Relaxed structures: P-3m1 CaO2H2(0001) on Pmn21 Cu2ZnSiS4(010)

4 cells of CaO2H2(0001) on 1 of Cu2ZnSiS4(010), with [1-100] along [001]; the film is strained by +1.9% and −1.4% in the plane and −0.1% along its normal. The learned potential PET-MAD placed the film on the substrate, for up to three pairs of terminations. DFT then relaxed up to 6 Å on each side of the interface, with the rest of the substrate held and the rest of the film rigid, and the same atoms of each slab alone.

The interface (16 Ca, 12 Cu, 32 H, 32 O, 24 S, 6 Si and 6 Zn atoms), relaxed in r2SCAN+rVV10:
128
Lattice="6.0986 0 0 0 7.283 0 0 0 51.2" pbc="T T F"
S 0.712 1.728 6.875
S 0.714 5.562 6.873
Cu 2.787 1.819 7.564
Cu 2.786 5.462 7.567
S 4.014 0 7.894
Si 0.075 0.003 7.959
Zn 0.134 3.647 8.097
S 3.852 3.641 8.236
S 0.755 0.004 10.009
Zn 3.095 0.002 10.054
Si 3.098 3.643 10.236
S 0.959 3.643 10.278
Cu 6.093 1.79 11.193
Cu 6.092 5.499 11.191
S 3.828 1.901 11.255
S 3.828 5.387 11.254
S 0.771 1.729 13.353
Cu 3.031 1.84 13.397
Cu 3.031 5.443 13.397
S 0.771 5.554 13.353
S 4.003 0 14.336
Si 0.045 0 14.4
Zn 0.037 3.642 14.519
S 3.802 3.642 14.567
S 0.752 0 16.413
Zn 3.087 0 16.462
S 0.954 3.642 16.645
Si 3.094 3.642 16.581
Cu 6.08 1.802 17.584
S 3.82 1.912 17.627
S 3.82 5.37 17.627
Cu 6.08 5.481 17.584
S 0.768 1.738 19.742
S 0.767 5.542 19.742
Cu 3.027 1.839 19.781
Cu 3.027 5.441 19.781
S 3.998 7.282 20.706
Si 0.038 7.282 20.77
Zn 0.025 3.64 20.934
S 3.788 3.64 20.944
S 0.782 7.281 22.791
Zn 3.141 7.281 22.86
Si 3.121 3.64 22.985
S 0.955 3.64 23.087
Cu 5.886 1.824 23.556
Cu 5.886 5.455 23.556
S 3.755 1.907 24.059
S 3.755 5.372 24.06
H 4.725 0.003 25.833
H 1.833 1.861 25.832
H 1.827 5.416 25.83
H 4.713 3.634 25.879
O 4.682 0 26.791
O 1.621 1.823 26.768
O 4.694 3.639 26.837
O 1.619 5.457 26.767
Ca 3.697 1.82 27.929
Ca 0.653 3.64 27.917
Ca 3.697 5.46 27.925
Ca 0.653 7.282 27.89
O 5.761 1.81 29.054
O 2.703 3.641 29.07
O 5.761 5.47 29.052
O 2.7 7.281 29.056
H 5.766 1.793 30.018
H 2.698 3.644 30.034
H 5.754 5.483 30.016
H 2.668 7.274 30.019
H 1.67 1.821 30.577
H 4.724 3.631 30.577
H 1.659 5.447 30.577
H 4.7 7.278 30.577
O 1.661 1.815 31.54
O 4.71 3.635 31.54
O 1.661 5.456 31.54
O 4.71 7.277 31.54
Ca 3.71 1.815 32.685
Ca 0.661 3.635 32.685
Ca 3.71 5.456 32.685
Ca 0.661 7.277 32.685
O 5.762 1.814 33.83
O 2.713 3.635 33.83
O 5.762 5.456 33.83
O 2.713 7.276 33.83
H 5.752 1.812 34.798
H 2.703 3.633 34.798
H 5.752 5.453 34.798
H 2.703 7.274 34.798
H 1.663 1.815 35.297
H 4.713 3.636 35.297
H 1.663 5.456 35.297
H 4.713 7.277 35.297
O 1.661 1.815 36.264
O 4.71 3.635 36.264
O 1.661 5.456 36.264
O 4.71 7.277 36.264
Ca 3.71 1.815 37.41
Ca 0.661 3.635 37.41
Ca 3.71 5.456 37.41
Ca 0.661 7.277 37.41
O 5.762 1.814 38.555
O 2.713 3.635 38.555
O 5.762 5.456 38.555
O 2.713 7.276 38.555
H 5.751 1.811 39.516
H 2.702 3.632 39.516
H 5.751 5.453 39.516
H 2.702 7.274 39.516
H 1.656 1.813 40.097
H 4.705 3.634 40.097
H 1.656 5.454 40.097
H 4.705 7.275 40.097
O 1.647 1.819 41.059
O 4.696 3.639 41.059
O 1.647 5.46 41.059
O 4.696 7.281 41.059
Ca 3.7 1.818 42.205
Ca 0.651 3.639 42.205
Ca 3.7 5.46 42.205
Ca 0.651 7.28 42.205
O 5.761 1.819 43.335
O 2.711 3.64 43.335
O 5.761 5.46 43.335
O 2.711 7.281 43.335
H 5.738 1.81 44.293
H 2.689 3.631 44.293
H 5.738 5.452 44.293
H 2.689 7.273 44.293

The strained slab of P-3m1 CaO2H2(0001) alone (16 Ca, 32 H and 32 O atoms), relaxed in r2SCAN+rVV10:
80
Lattice="6.0986 0 0 0 7.283 0 0 0 32" pbc="T T F"
H 1.661 1.809 6.764
H 4.709 3.631 6.764
H 1.663 5.452 6.764
H 4.71 7.271 6.765
O 1.641 1.816 7.723
O 4.69 3.637 7.723
O 1.641 5.458 7.723
O 4.69 7.278 7.723
Ca 3.699 1.815 8.855
Ca 0.649 3.636 8.854
Ca 3.699 5.457 8.856
Ca 0.649 7.277 8.855
O 5.753 1.816 9.998
O 2.703 3.636 9.998
O 5.753 5.457 9.998
O 2.703 7.278 9.998
H 5.74 1.814 10.961
H 2.691 3.632 10.962
H 5.746 5.453 10.962
H 2.694 7.278 10.962
H 1.647 1.811 11.529
H 4.698 3.634 11.529
H 1.652 5.454 11.529
H 4.7 7.271 11.529
O 1.639 1.813 12.493
O 4.688 3.634 12.493
O 1.639 5.455 12.493
O 4.688 7.276 12.493
Ca 3.689 1.814 13.638
Ca 0.639 3.634 13.638
Ca 3.689 5.455 13.638
Ca 0.639 7.276 13.638
O 5.741 1.813 14.783
O 2.691 3.634 14.783
O 5.741 5.454 14.783
O 2.691 7.275 14.783
H 5.731 1.811 15.75
H 2.682 3.632 15.75
H 5.731 5.452 15.75
H 2.682 7.273 15.75
H 1.642 1.814 16.25
H 4.691 3.634 16.25
H 1.642 5.455 16.25
H 4.691 7.276 16.25
O 1.639 1.813 17.217
O 4.688 3.634 17.217
O 1.639 5.455 17.217
O 4.688 7.276 17.217
Ca 3.689 1.814 18.362
Ca 0.639 3.634 18.362
Ca 3.689 5.455 18.362
Ca 0.639 7.276 18.362
O 5.741 1.813 19.507
O 2.691 3.634 19.507
O 5.741 5.454 19.507
O 2.691 7.275 19.507
H 5.729 1.81 20.468
H 2.68 3.631 20.468
H 5.729 5.452 20.468
H 2.68 7.272 20.468
H 1.634 1.812 21.05
H 4.683 3.632 21.05
H 1.634 5.453 21.05
H 4.683 7.274 21.05
O 1.625 1.817 22.011
O 4.675 3.638 22.011
O 1.625 5.459 22.011
O 4.675 7.28 22.011
Ca 3.678 1.817 23.157
Ca 0.629 3.638 23.157
Ca 3.678 5.459 23.157
Ca 0.629 7.279 23.157
O 5.739 1.818 24.288
O 2.689 3.639 24.288
O 5.739 5.459 24.288
O 2.689 7.28 24.288
H 5.717 1.809 25.245
H 2.667 3.63 25.245
H 5.717 5.451 25.245
H 2.667 7.271 25.245
